Relaxed structures from a DFT study of As on Si's site next to Mg on Si's site in SiO2 (P3221)

They can include metastable forms, forms that only their symmetry keeps from distorting, and reference structures, such as a clean host or a free molecule. Many lattices were held, and may come from another functional. Learned potentials proposed many of the starting structures, and made any amorphous part.

A supercell with the defect (1 As, 1 Mg, 96 O and 46 Si atoms, net moment 1 μB), relaxed in HSE06:
144
Lattice="-12.2981 4.2602 0 -2.4596 -12.7805 0 7.3788 4.2602 10.8321" pbc="T T T"
Si -6.087 -10.505 -0.001
Si -8.466 -6.299 0.023
Si -1.187 -2 0.028
Mg -13.45 -5.908 0.075
O -11.632 -6.046 0.479
O -4.584 -10.216 0.606
O -6.993 -6.016 0.609
O -2.221 -5.983 0.555
O -4.651 -1.8 0.641
O -7.036 2.417 0.649
O -12.022 2.496 0.65
O -9.629 -1.783 0.689
O -12.093 -2.606 1.104
O -7.129 -2.485 1.12
O -9.54 1.782 1.143
O -4.589 -6.778 1.163
O -2.19 -2.466 1.208
O -4.562 1.796 1.215
O -9.321 -6.891 1.265
O -2.094 -11.068 1.488
Si -1.252 -6.548 1.713
Si -10.838 -6.61 1.758
Si -6.044 -6.534 1.808
Si -8.567 -2.256 1.805
Si -3.669 -2.292 1.819
Si -10.999 1.994 1.79
Si -6.044 1.984 1.838
As -3.637 -10.776 1.895
O -11.492 -7.947 2.378
O -6.571 -7.919 2.447
O -1.828 -7.905 2.399
O -11.501 0.595 2.411
O -1.895 0.575 2.42
O -4.173 -3.669 2.474
O -9.03 -3.645 2.469
O -6.528 0.595 2.482
O -10.846 -5.482 2.929
O -1.11 -5.427 2.877
O -8.461 -1.122 2.949
O -6.01 -5.436 2.994
O -3.661 -1.19 3.009
O 1.36 -1.149 2.952
O -5.999 3.121 2.98
O -3.768 -9.61 3.124
Si -0.156 -4.311 3.543
Si -9.986 4.266 3.549
Si -7.503 -8.528 3.618
Si -2.665 -8.482 3.643
Si -9.967 -4.31 3.599
Si -5.106 -4.274 3.645
Si -7.511 -0.007 3.616
Si -2.739 -0.067 3.677
O -10.949 -3.203 4.238
O -1.066 -3.158 4.208
O -8.436 1.156 4.234
O 1.391 1.151 4.212
O -8.416 -7.389 4.289
O -3.571 -7.352 4.316
O -6.054 -3.148 4.299
O -3.618 1.084 4.347
O -1.691 -9.155 4.726
O 0.766 -4.957 4.699
O -1.677 -0.662 4.723
O -9.056 3.666 4.719
O -9.032 -4.895 4.776
O -4.162 -4.864 4.815
O -6.596 -0.636 4.782
O -4.099 3.616 4.765
Si -8.516 -6.266 5.44
Si 1.297 -6.317 5.373
Si -1.124 -2.04 5.368
Si 1.307 2.249 5.386
Si -8.518 2.301 5.371
Si -3.632 -6.229 5.475
Si -6.088 -2.008 5.45
Si -3.641 2.247 5.474
O -9.546 -1.805 6.012
O 0.322 -1.77 6.014
O -7.06 2.607 5.979
O -7.079 -6.003 6.119
O -2.162 -5.991 6.081
O -4.608 -1.791 6.054
O -2.175 2.441 6.104
O 2.749 2.511 6.05
O 0.294 -6.789 6.548
O -2.128 -2.53 6.523
O 2.781 -2.455 6.537
O 0.294 1.736 6.531
O -4.622 -6.753 6.634
O -7.083 -2.439 6.643
O -4.657 1.8 6.634
O -7.087 6.022 6.579
Si -1.142 -6.518 7.216
Si -3.574 -2.298 7.189
Si -8.563 -2.188 7.24
Si 1.33 -2.231 7.194
Si -1.136 1.951 7.241
Si 3.756 2.019 7.216
Si -6.147 2.061 7.195
Si -6.079 -6.504 7.28
O -4.042 -3.716 7.793
O 0.818 -3.618 7.841
O -6.775 0.703 7.754
O -1.683 -7.892 7.856
O 3.258 -7.835 7.918
O -1.615 0.57 7.911
O 3.24 0.654 7.889
O -4.152 4.905 7.928
O 1.357 -1.093 8.338
O -5.971 -5.377 8.433
O -1.027 -5.407 8.378
O 3.706 -5.287 8.351
O -3.485 -1.19 8.353
O -1.043 3.083 8.386
O -6.084 3.173 8.362
O 3.836 3.163 8.354
Si 2.313 -8.503 9.034
Si -4.933 -4.284 9.012
Si -0.107 -4.245 9.001
Si 4.582 -4.064 8.988
Si 2.26 0.052 9.024
Si -5.119 4.256 9.05
Si -0.14 4.251 9.02
Si -2.577 -0.061 9.052
O 3.575 -2.856 9.447
O 1.296 1.21 9.599
O 1.363 -7.385 9.707
O -5.776 -3.095 9.705
O -1.047 -3.119 9.655
O -3.523 1.091 9.658
O -6.05 5.389 9.716
O -1.106 5.356 9.674
O -3.977 -4.91 10.14
O 0.816 -4.864 10.18
O -1.671 -0.668 10.244
O -4.201 3.576 10.186
O 5.684 3.64 10.203
O 0.81 3.688 10.198
O 3.117 -0.49 10.283
O -6.894 -0.165 10.264
Si 3.678 -1.929 10.769
Si -3.674 2.194 10.823
Si 1.271 2.274 10.812
Si -1.116 6.481 10.831
